Relaxed structures from a DFT study of the Σ73 (11 5 0)[001] symmetric tilt grain boundary in bcc W

They can include metastable forms and reference structures, such as a clean host or a free molecule. Learned potentials proposed many of the starting structures, and made any amorphous part.

One form of the boundary (W114), relaxed in r2SCAN:
114
Lattice="3.169 0 0 1.5845 19.1455 0 0 0 30.6113" pbc="T T T"
W 3.342 15.606 0.12
W 1.753 3.522 0.198
W 1.773 10.626 0.601
W 1.754 17.686 0.864
W 3.341 5.598 0.978
W 3.352 12.729 1.453
W 1.748 0.641 1.575
W 1.757 7.723 1.78
W 3.326 2.721 2.327
W 1.755 14.813 2.255
W 3.353 9.841 2.652
W 3.335 16.888 2.987
W 1.746 4.8 3.061
W 1.788 11.947 3.541
W 1.749 18.998 3.682
W 3.336 6.918 3.802
W 1.761 1.957 4.437
W 3.374 14.05 4.395
W 1.781 9.073 4.67
W 3.309 3.97 5.228
W 1.738 16.085 5.18
W 3.369 11.176 5.642
W 3.297 18.234 5.734
W 1.718 6.111 5.788
W 0.258 1.268 6.548
W 1.907 13.293 6.514
W 3.431 8.226 6.602
W 3.151 5.58 7.809
W 1.589 10.31 7.808
W 1.572 17.775 7.796
W 1.498 3.32 8.163
W 3.076 15.371 8.168
W 2.891 8.268 9.035
W 2.949 1.241 9.078
W 1.322 13.249 9.102
W 1.423 6.167 9.825
W 3.035 18.255 9.868
W 2.967 11.168 9.999
W 3.016 4.033 10.437
W 1.432 16.107 10.445
W 1.381 9.088 10.98
W 1.42 1.979 11.179
W 2.988 14.05 11.222
W 2.99 6.939 11.839
W 4.594 19.012 11.939
W 1.394 11.965 12.092
W 1.413 4.83 12.571
W 3.006 16.905 12.63
W 2.983 9.864 12.993
W 3.004 2.745 13.304
W 1.416 14.835 13.371
W 1.405 7.746 13.86
W 1.423 0.659 14.039
W 2.993 12.75 14.181
W 2.99 5.624 14.664
W 4.587 17.709 14.766
W 1.4 10.651 15.042
W 1.412 3.54 15.426
W 3.001 15.623 15.503
W 2.98 8.52 15.907
W 3 1.459 16.169
W 1.412 13.547 16.284
W 1.401 6.417 16.759
W 3.006 18.505 16.88
W 2.996 11.422 17.086
W 2.999 4.333 17.561
W 1.427 16.425 17.633
W 1.4 9.305 17.958
W 1.418 2.257 18.292
W 3.008 14.346 18.366
W 2.965 7.198 18.847
W 3.004 0.148 18.988
W 1.417 12.227 19.107
W 1.379 5.096 19.7
W 2.993 17.189 19.742
W 2.972 10.072 19.976
W 3.015 3.061 20.486
W 1.444 15.176 20.534
W 1.385 7.97 20.948
W 1.457 0.911 21.04
W 3.036 13.034 21.094
W 2.847 5.853 21.819
W 1.323 10.919 21.908
W 4.496 17.877 21.854
W 3.182 1.371 23.101
W 3.165 8.835 23.114
W 1.602 13.566 23.115
W 1.677 3.774 23.474
W 3.256 15.826 23.468
W 1.863 10.878 24.341
W 3.431 5.896 24.407
W 1.805 17.905 24.384
W 3.33 12.979 25.13
W 1.719 0.89 25.173
W 1.786 7.978 25.305
W 1.738 15.113 25.742
W 3.321 3.038 25.75
W 3.372 10.057 26.285
W 1.766 5.096 26.528
W 3.334 17.167 26.485
W 1.764 12.206 27.145
W 0.16 0.134 27.245
W 3.36 7.18 27.398
W 1.748 2.241 27.936
W 3.34 14.316 27.876
W 1.771 9.282 28.299
W 1.749 16.4 28.61
W 3.337 4.31 28.676
W 3.348 11.399 29.165
W 3.33 18.487 29.344
W 1.761 6.396 29.487
W 1.763 13.521 29.97
W 0.166 1.436 30.071
W 3.353 8.494 30.348

One form of the boundary (W116), relaxed in r2SCAN:
116
Lattice="3.169 0 0 1.5845 19.1455 0 0 0 31.1358" pbc="T T T"
W 0.98 8.521 0.276
W 4.151 15.555 0.536
W 2.577 3.559 0.764
W 2.562 10.594 1.075
W 2.572 17.679 1.299
W 0.987 5.659 1.571
W 4.15 12.66 1.862
W 2.581 0.646 2.052
W 2.557 7.741 2.391
W 2.565 14.771 2.625
W 1.026 2.805 2.84
W 0.967 9.788 3.211
W 4.146 16.874 3.368
W 2.555 4.893 3.657
W 2.565 11.885 3.992
W 2.576 19.047 4.117
W 0.983 6.923 4.517
W 4.221 14.001 4.731
W 2.73 2.073 4.827
W 2.508 8.968 5.378
W 2.498 16.111 5.479
W 0.773 4.521 6
W 4.054 11.065 6.065
W 4.056 18.212 6.08
W 2.111 2.525 7.181
W 0.695 7.407 7.228
W 3.794 14.542 7.262
W 0.612 0.449 7.869
W 2.223 12.464 7.93
W 2.236 5.422 8.153
W 3.716 10.352 8.647
W 3.701 17.451 8.552
W 0.597 3.349 9.122
W 2.17 15.35 9.288
W 2.181 8.275 9.428
W 2.179 1.196 9.918
W 3.766 13.214 10.053
W 0.612 6.207 10.283
W 2.173 18.226 10.651
W 2.187 11.128 10.797
W 2.19 4.12 11.142
W 3.762 16.103 11.395
W 3.769 9.051 11.578
W 0.6 2.006 11.958
W 2.182 14.012 12.152
W 2.188 6.988 12.391
W 3.763 19.016 12.721
W 3.77 11.912 12.922
W 0.602 4.908 13.222
W 2.176 16.906 13.482
W 2.184 9.841 13.712
W 2.184 2.795 14.021
W 3.761 14.792 14.249
W 3.769 7.773 14.517
W 0.594 0.677 14.793
W 2.185 12.703 15.04
W 2.184 5.689 15.317
W 3.759 17.693 15.559
W 3.774 10.624 15.844
W 0.603 3.59 16.103
W 2.177 15.587 16.332
W 2.192 8.552 16.643
W 2.181 1.467 16.867
W 3.767 13.487 17.139
W 0.604 6.486 17.43
W 2.172 18.499 17.62
W 2.196 11.405 17.959
W 2.189 4.375 18.193
W 3.727 16.34 18.408
W 3.786 9.358 18.779
W 0.607 2.272 18.935
W 2.199 14.253 19.225
W 2.188 7.26 19.56
W 2.178 0.098 19.685
W 3.771 12.223 20.085
W 0.532 5.144 20.299
W 2.023 17.072 20.395
W 2.246 10.177 20.946
W 2.255 3.034 21.047
W 0.697 0.933 21.648
W 0.699 8.081 21.633
W 3.981 14.625 21.568
W 2.643 16.621 22.749
W 0.959 4.604 22.829
W 4.058 11.739 22.796
W 4.142 18.696 23.437
W 2.53 6.682 23.498
W 2.517 13.723 23.721
W 1.052 1.694 24.12
W 1.037 8.793 24.215
W 4.156 15.797 24.689
W 2.583 3.796 24.856
W 2.572 10.871 24.996
W 2.575 17.949 25.486
W 0.987 5.932 25.621
W 4.142 12.938 25.851
W 2.58 0.92 26.219
W 2.566 8.018 26.365
W 2.564 15.026 26.71
W 0.991 3.042 26.963
W 0.985 10.095 27.146
W 4.154 17.139 27.526
W 2.572 5.134 27.719
W 2.566 12.158 27.959
W 0.99 0.129 28.289
W 0.984 7.233 28.49
W 4.151 14.238 28.79
W 2.578 2.239 29.049
W 2.569 9.304 29.28
W 2.57 16.35 29.588
W 0.993 4.353 29.817
W 0.984 11.373 30.085
W 4.159 18.468 30.361
W 2.569 6.442 30.608
W 2.57 13.457 30.885
W 0.995 1.453 31.127

One form of the boundary (W116), relaxed in r2SCAN:
116
Lattice="3.169 0 0 1.5845 19.1455 0 0 0 31.1331" pbc="T T T"
W 1.176 11.162 0.055
W 4.354 18.236 0.218
W 2.752 6.159 0.51
W 2.762 13.265 0.822
W 1.179 1.194 1.017
W 1.17 8.267 1.318
W 4.345 15.351 1.57
W 2.762 3.272 1.813
W 2.747 10.377 2.141
W 2.753 17.463 2.317
W 1.18 5.362 2.605
W 1.166 12.465 2.94
W 2.757 0.411 3.116
W 2.754 7.476 3.377
W 2.75 14.56 3.678
W 1.199 2.491 3.948
W 1.16 9.584 4.209
W 4.326 16.678 4.389
W 2.791 4.537 4.691
W 2.746 11.69 5.07
W 2.751 18.804 5.198
W 1.206 6.695 5.405
W 1.218 13.783 5.837
W 2.754 1.706 6.091
W 2.676 8.79 6.287
W 2.685 15.958 6.423
W 1.291 3.703 6.937
W 1.085 10.819 7.167
W 4.376 18.006 7.216
W 2.918 5.842 7.336
W 3.805 14.669 8.313
W 0.874 0.929 8.377
W 0.846 8.02 8.429
W 2.147 12.594 8.956
W 1.802 5.687 9.514
W 3.452 17.779 9.561
W 3.609 10.557 9.798
W 3.426 3.527 9.895
W 2.048 15.595 10.295
W 1.994 1.467 10.742
W 2.067 8.52 10.698
W 3.637 13.458 11.097
W 3.536 6.437 11.493
W 1.973 18.509 11.588
W 2.04 11.397 11.906
W 1.952 4.28 12.153
W 3.593 16.372 12.389
W 3.601 9.305 12.747
W 0.374 2.22 12.875
W 2.021 14.286 13.178
W 1.994 7.192 13.55
W 1.99 0.124 13.683
W 3.605 12.189 13.991
W 3.566 5.087 14.275
W 1.995 17.176 14.477
W 2.012 10.089 14.812
W 1.985 2.995 15.017
W 3.582 15.076 15.278
W 3.578 7.983 15.622
W 0.399 0.909 15.785
W 2.001 12.987 16.076
W 1.991 5.88 16.388
W 3.574 17.952 16.584
W 3.584 10.879 16.884
W 0.408 3.795 17.136
W 1.992 15.874 17.38
W 2.007 8.768 17.707
W 2 1.682 17.884
W 3.573 13.783 18.171
W 3.587 6.681 18.507
W 1.996 18.734 18.683
W 1.999 11.67 18.943
W 2.003 4.586 19.244
W 3.554 16.654 19.515
W 3.594 9.561 19.776
W 0.428 2.467 19.955
W 1.962 14.609 20.257
W 2.008 7.456 20.637
W 2.003 0.341 20.764
W 3.547 12.45 20.972
W 3.536 5.363 21.403
W 1.999 17.439 21.658
W 2.077 10.356 21.854
W 2.068 3.188 21.99
W 3.463 15.443 22.504
W 3.669 8.327 22.733
W 0.377 1.14 22.783
W 1.835 13.303 22.903
W 0.949 4.476 23.88
W 3.879 18.216 23.943
W 3.907 11.126 23.995
W 2.606 6.551 24.522
W 1.301 1.366 25.127
W 2.952 13.459 25.081
W 1.145 8.588 25.364
W 1.327 15.619 25.462
W 2.705 3.551 25.861
W 2.686 10.626 26.264
W 2.76 17.679 26.309
W 1.116 5.688 26.664
W 1.218 12.708 27.06
W 2.78 0.637 27.154
W 2.714 7.749 27.472
W 2.802 14.865 27.719
W 1.16 2.773 27.955
W 1.153 9.841 28.314
W 4.379 16.925 28.442
W 2.733 4.859 28.745
W 2.76 11.954 29.117
W 2.763 19.022 29.249
W 1.148 6.956 29.558
W 1.187 14.059 29.842
W 2.759 1.97 30.043
W 2.742 9.056 30.378
W 2.768 16.15 30.584
W 1.171 4.07 30.844

One form of the boundary (W240), relaxed in r2SCAN:
240
Lattice="6.338 0 0 -1.5845 19.1455 0 0 0 32.1906" pbc="T T T"
W 0.557 18.873 0.016
W 3.723 18.876 0.015
W 2.103 6.8 0.289
W 5.272 6.799 0.288
W -1.046 13.879 0.625
W 2.123 13.882 0.626
W 0.543 1.808 0.795
W 3.712 1.809 0.802
W 0.516 8.902 1.099
W 3.685 8.902 1.099
W 0.54 15.995 1.381
W 3.713 15.995 1.381
W 2.118 3.906 1.58
W 5.287 3.906 1.579
W 2.109 10.996 1.913
W 5.278 10.995 1.914
W -1.042 18.086 2.148
W 2.126 18.083 2.147
W 0.517 6.01 2.376
W 3.687 6.009 2.375
W 0.529 13.091 2.71
W 3.696 13.09 2.712
W 2.129 1.021 2.905
W 5.297 1.025 2.906
W 2.099 8.118 3.19
W 5.268 8.116 3.189
W -1.051 15.201 3.48
W 2.118 15.201 3.482
W 0.54 3.108 3.679
W 3.706 3.109 3.68
W 0.519 10.206 4.016
W 3.689 10.204 4.017
W 0.548 17.303 4.255
W 3.715 17.304 4.251
W 2.116 5.219 4.447
W 5.284 5.217 4.446
W 2.113 12.301 4.816
W 5.282 12.302 4.817
W 0.555 0.238 5.041
W 3.726 0.24 5.037
W 0.507 7.322 5.254
W 3.676 7.322 5.254
W 0.523 14.425 5.558
W 3.692 14.428 5.562
W 2.141 2.309 5.779
W 5.307 2.306 5.779
W 2.08 9.423 6.118
W 5.25 9.425 6.117
W -1.046 16.536 6.353
W 2.126 16.539 6.356
W 0.542 4.416 6.496
W 3.712 4.418 6.498
W 0.606 11.53 6.941
W 3.776 11.529 6.94
W 0.558 18.615 7.172
W 3.727 18.614 7.174
W 2.061 6.527 7.324
W 5.233 6.536 7.319
W -1.134 13.703 7.614
W 2.035 13.701 7.613
W 0.604 1.502 7.948
W 3.772 1.505 7.956
W 0.354 8.554 8.204
W 3.518 8.55 8.207
W 0.553 15.752 8.437
W 3.717 15.767 8.445
W 2.188 3.631 8.539
W 5.36 3.639 8.52
W 0.435 5.742 9.337
W 3.626 5.766 9.339
W -1.065 17.838 9.286
W 2.058 17.859 9.315
W -0.321 12.025 9.405
W 2.847 12.023 9.404
W 1.228 10.019 10.15
W 5.49 0.792 10.165
W 4.398 10.02 10.151
W 0.81 3.054 10.583
W 3.976 3.148 10.581
W -0.714 15.098 10.608
W 2.461 15.119 10.609
W -0.574 7.834 10.811
W 2.595 7.834 10.816
W 2.457 0.817 10.996
W 1.116 12.92 11.408
W 4.283 12.916 11.41
W 1.116 5.766 11.822
W 4.281 5.776 11.82
W -0.515 17.873 11.871
W 2.688 17.901 11.858
W -0.46 10.765 12.231
W 2.708 10.764 12.232
W 2.572 3.686 12.633
W 5.746 3.677 12.618
W 1.041 15.796 12.699
W 4.204 15.784 12.711
W 1.089 8.67 12.991
W 4.259 8.669 12.991
W 0.992 1.537 13.215
W 4.164 1.548 13.209
W -0.52 13.667 13.498
W 2.651 13.665 13.498
W -0.512 6.585 13.84
W 2.655 6.592 13.844
W 1.032 18.645 13.982
W 4.202 18.647 13.982
W 1.085 11.563 14.298
W 4.254 11.562 14.298
W 1.034 4.463 14.66
W 4.203 4.465 14.659
W -0.536 16.547 14.795
W 2.629 16.549 14.794
W -0.502 9.459 15.097
W 2.666 9.46 15.098
W 2.615 2.35 15.377
W 5.782 2.352 15.375
W 4.227 14.45 15.589
W 1.058 14.454 15.585
W 1.063 7.365 15.914
W 4.232 7.366 15.914
W 1.031 0.269 16.111
W 4.197 0.273 16.111
W -0.518 12.346 16.383
W 2.651 12.346 16.384
W 2.631 5.263 16.722
W 5.799 5.266 16.72
W 1.041 17.336 16.897
W 4.21 17.337 16.89
W 1.069 10.243 17.194
W 4.238 10.244 17.194
W 1.041 3.15 17.476
W 4.213 3.15 17.476
W -0.533 15.239 17.675
W 2.636 15.24 17.675
W 2.644 8.15 18.009
W -0.525 8.15 18.01
W 2.627 1.062 18.242
W 5.796 1.059 18.244
W 1.067 13.137 18.47
W 4.236 13.136 18.471
W 1.057 6.055 18.807
W 4.225 6.055 18.806
W -0.544 18.121 19.002
W 2.624 18.125 19
W -0.514 11.029 19.285
W 2.655 11.027 19.285
W 2.636 3.945 19.577
W 5.805 3.944 19.576
W 1.047 16.036 19.775
W 4.213 16.038 19.774
W 1.065 8.941 20.112
W 4.234 8.939 20.112
W 1.038 1.842 20.347
W 4.206 1.842 20.351
W -0.53 13.928 20.541
W 2.638 13.926 20.542
W -0.529 6.843 20.912
W 2.64 6.845 20.911
W 1.028 18.906 21.132
W 4.199 18.908 21.136
W 1.078 11.824 21.35
W 4.247 11.824 21.349
W 1.062 4.717 21.657
W 4.231 4.721 21.653
W -0.554 16.839 21.874
W 2.612 16.837 21.875
W -0.497 9.721 22.212
W 2.673 9.723 22.213
W 5.8 2.609 22.448
W 2.628 2.607 22.451
W 1.042 14.728 22.593
W 4.211 14.729 22.591
W 0.977 7.617 23.035
W 4.147 7.616 23.036
W 1.026 0.532 23.27
W 4.195 0.531 23.267
W -0.48 12.61 23.414
W 2.692 12.618 23.419
W -0.451 5.443 23.709
W 2.719 5.444 23.709
W 4.149 17.644 24.043
W 0.982 17.641 24.052
W 1.236 10.595 24.302
W 4.399 10.592 24.299
W 1.036 3.379 24.54
W 4.201 3.394 24.532
W -0.607 15.506 24.616
W 2.566 15.515 24.634
W 2.695 1.287 25.411
W 5.819 1.308 25.382
W 1.128 13.38 25.435
W 4.319 13.404 25.432
W 1.906 7.122 25.499
W 5.074 7.12 25.5
W 0.356 9.126 26.246
W 3.525 9.126 26.245
W -0.736 18.354 26.261
W 2.293 4.027 26.705
W 5.467 4.048 26.703
W 0.777 15.997 26.677
W 3.943 16.091 26.678
W 2.158 11.312 26.911
W 5.327 11.312 26.906
W 2.296 18.329 27.091
W 0.47 6.23 27.506
W 3.638 6.225 27.503
W 0.473 13.369 27.915
W 3.637 13.379 27.917
W 2.066 1.244 27.954
W 5.269 1.273 27.966
W 2.045 8.382 28.327
W 5.213 8.381 28.327
W -0.992 15.469 28.713
W 2.181 15.46 28.728
W 3.712 3.35 28.794
W 0.549 3.361 28.807
W 0.495 10.476 29.086
W 3.664 10.475 29.087
W 0.589 17.597 29.304
W 3.761 17.609 29.311
W 2.103 5.48 29.593
W 5.273 5.479 29.593
W 2.099 12.554 29.939
W 5.266 12.56 29.935
W 0.551 0.498 30.077
W 3.721 0.501 30.078
W 0.499 7.584 30.393
W 3.668 7.583 30.394
W 0.551 14.681 30.754
W 3.719 14.683 30.755
W 2.124 2.597 30.89
W 5.29 2.599 30.89
W 2.087 9.685 31.194
W 5.255 9.686 31.193
W -1.029 16.794 31.471
W 2.138 16.795 31.472
W 0.526 4.696 31.684
W 3.696 4.691 31.68
W 0.522 11.779 32.009
W 3.691 11.781 32.009

The cleaved cell (W116), relaxed in r2SCAN:
116
Lattice="3.169 0 0 1.5845 19.1455 0 0 0 44.1331" pbc="T T F"
W 3.599 14.728 7.018
W 3.603 7.652 7.276
W 0.43 0.568 7.513
W 2.013 12.77 7.665
W 2.02 5.691 7.928
W 3.6 17.771 8.141
W 3.598 10.669 8.412
W 0.434 3.577 8.673
W 2.014 15.621 8.889
W 2.017 8.534 9.148
W 2.018 1.463 9.4
W 3.598 13.505 9.731
W 3.602 6.42 9.994
W 2.015 18.484 10.232
W 2.016 11.395 10.47
W 2.02 4.32 10.733
W 3.598 16.386 11.008
W 3.602 9.303 11.284
W 0.435 2.226 11.535
W 2.013 14.299 11.804
W 2.021 7.22 12.069
W 2.017 0.138 12.31
W 3.598 12.197 12.583
W 0.437 5.123 12.851
W 2.012 17.191 13.109
W 2.017 10.108 13.368
W 2.024 3.032 13.62
W 3.594 15.091 13.894
W 3.602 8.005 14.173
W 0.434 0.929 14.409
W 2.007 13.001 14.676
W 2.024 5.919 14.949
W 3.598 17.975 15.205
W 3.599 10.894 15.461
W 0.443 3.827 15.73
W 2.005 15.893 15.996
W 2.026 8.792 16.269
W 2.028 1.715 16.489
W 3.586 13.799 16.772
W 3.617 6.71 17.075
W 2.018 18.759 17.298
W 2.011 11.684 17.529
W 2.036 4.623 17.822
W 3.572 16.677 18.13
W 3.614 9.581 18.352
W 0.456 2.502 18.554
W 1.975 14.629 18.863
W 2.037 7.481 19.206
W 2.025 0.375 19.369
W 3.562 12.46 19.561
W 3.585 5.401 19.98
W 2.016 17.465 20.272
W 2.093 10.368 20.437
W 2.097 3.238 20.577
W 3.475 15.459 21.112
W 3.684 8.334 21.313
W 0.395 1.181 21.379
W 1.842 13.314 21.491
W 0.922 4.455 22.477
W 3.921 11.124 22.584
W 3.911 18.263 22.552
W 2.597 6.546 23.097
W 1.289 1.366 23.736
W 2.951 13.455 23.673
W 1.135 8.578 23.945
W 1.329 15.613 24.048
W 2.698 3.547 24.462
W 2.689 10.618 24.849
W 2.763 17.671 24.898
W 1.11 5.685 25.249
W 1.219 12.699 25.643
W 2.777 0.63 25.75
W 2.709 7.743 26.057
W 2.806 14.86 26.307
W 1.153 2.768 26.553
W 1.149 9.83 26.896
W 4.381 16.919 27.028
W 2.727 4.857 27.337
W 2.762 11.946 27.701
W 2.764 19.013 27.846
W 1.142 6.95 28.146
W 1.191 14.054 28.42
W 2.755 1.962 28.635
W 2.741 9.047 28.966
W 2.774 16.146 29.178
W 1.161 4.065 29.435
W 1.175 11.149 29.761
W 4.354 18.224 29.943
W 2.742 6.155 30.238
W 2.767 13.262 30.538
W 1.172 1.183 30.741
W 1.166 8.255 31.043
W 4.35 15.346 31.288
W 2.75 3.264 31.533
W 2.753 10.357 31.85
W 2.762 17.446 32.056
W 1.165 5.364 32.325
W 1.175 12.449 32.622
W 2.758 0.377 32.832
W 2.749 7.453 33.131
W 2.762 14.547 33.413
W 1.169 2.467 33.648
W 1.17 9.553 33.92
W 4.346 16.644 34.137
W 2.75 4.57 34.395
W 2.757 11.686 34.754
W 2.758 18.758 34.974
W 1.169 6.687 35.247
W 1.177 13.805 35.478
W 2.755 1.738 35.71
W 2.752 8.837 36.004
W 2.76 15.921 36.208
W 1.169 3.837 36.461
W 1.171 10.783 36.634
W 4.345 17.886 36.849
W 2.752 5.791 37.115

The cleaved cell (W116), relaxed in r2SCAN:
116
Lattice="3.169 0 0 1.5845 19.1455 0 0 0 44.1331" pbc="T T F"
W 3.593 14.722 6.637
W 0.426 0.565 7.123
W 2.009 12.762 7.271
W 2.015 5.554 7.644
W 3.596 17.764 7.734
W 3.594 10.667 8.064
W 0.429 3.597 8.263
W 2.009 15.621 8.501
W 2.013 8.546 8.78
W 2.014 1.465 9.009
W 3.594 13.504 9.339
W 3.599 6.452 9.523
W 2.01 18.487 9.835
W 2.01 11.401 10.086
W 2.017 4.327 10.357
W 3.594 16.387 10.612
W 3.595 9.301 10.855
W 0.431 2.23 11.126
W 2.008 14.301 11.412
W 2.015 7.215 11.654
W 2.013 0.137 11.914
W 3.593 12.198 12.192
W 0.432 5.13 12.438
W 2.008 17.192 12.712
W 2.012 10.1 12.96
W 2.019 3.03 13.224
W 3.589 15.093 13.497
W 3.598 8.01 13.756
W 0.43 0.931 14.004
W 2.002 12.998 14.28
W 2.018 5.917 14.543
W 3.593 17.975 14.808
W 3.593 10.89 15.056
W 0.437 3.831 15.322
W 2.001 15.893 15.597
W 2.021 8.788 15.863
W 2.024 1.715 16.087
W 3.581 13.798 16.372
W 3.612 6.713 16.664
W 2.014 18.76 16.896
W 2.007 11.681 17.126
W 2.031 4.622 17.415
W 3.568 16.675 17.733
W 3.61 9.579 17.944
W 0.452 2.503 18.149
W 1.97 14.626 18.46
W 2.03 7.48 18.801
W 2.02 0.373 18.969
W 3.556 12.458 19.158
W 3.577 5.4 19.571
W 2.011 17.462 19.869
W 2.085 10.366 20.03
W 2.092 3.235 20.174
W 3.468 15.456 20.713
W 3.68 8.332 20.904
W 0.389 1.18 20.975
W 1.838 13.311 21.087
W 0.917 4.459 22.069
W 3.914 11.121 22.179
W 3.905 18.263 22.15
W 2.589 6.55 22.692
W 1.281 1.365 23.332
W 2.945 13.454 23.268
W 1.122 8.577 23.539
W 1.322 15.61 23.646
W 2.691 3.547 24.055
W 2.678 10.617 24.443
W 2.756 17.67 24.494
W 1.104 5.682 24.842
W 1.21 12.698 25.241
W 2.77 0.629 25.347
W 2.7 7.74 25.653
W 2.799 14.86 25.904
W 1.145 2.765 26.147
W 1.141 9.829 26.489
W 4.374 16.919 26.627
W 2.719 4.854 26.931
W 2.754 11.946 27.296
W 2.757 19.012 27.443
W 1.134 6.946 27.738
W 1.183 14.055 28.019
W 2.747 1.959 28.231
W 2.733 9.048 28.559
W 2.766 16.145 28.774
W 1.154 4.058 29.029
W 1.166 11.151 29.355
W 4.347 18.222 29.545
W 2.735 6.153 29.83
W 2.758 13.263 30.131
W 1.165 1.179 30.339
W 1.157 8.248 30.627
W 4.343 15.343 30.888
W 2.743 3.261 31.134
W 2.745 10.364 31.442
W 2.754 17.442 31.655
W 1.156 5.357 31.914
W 1.166 12.456 32.22
W 2.751 0.375 32.438
W 2.741 7.463 32.718
W 2.754 14.541 33.016
W 1.162 2.464 33.244
W 1.161 9.551 33.484
W 4.338 16.64 33.737
W 2.743 4.56 34.012
W 2.747 11.668 34.356
W 2.751 18.76 34.573
W 1.161 6.653 34.779
W 1.17 13.802 35.098
W 2.748 1.715 35.314
W 2.745 8.787 35.629
W 2.753 15.911 35.807
W 1.162 3.812 36.039
W 1.16 10.838 36.23
W 4.337 17.88 36.448
W 2.744 5.903 36.838
W 1.161 7.83 37.496
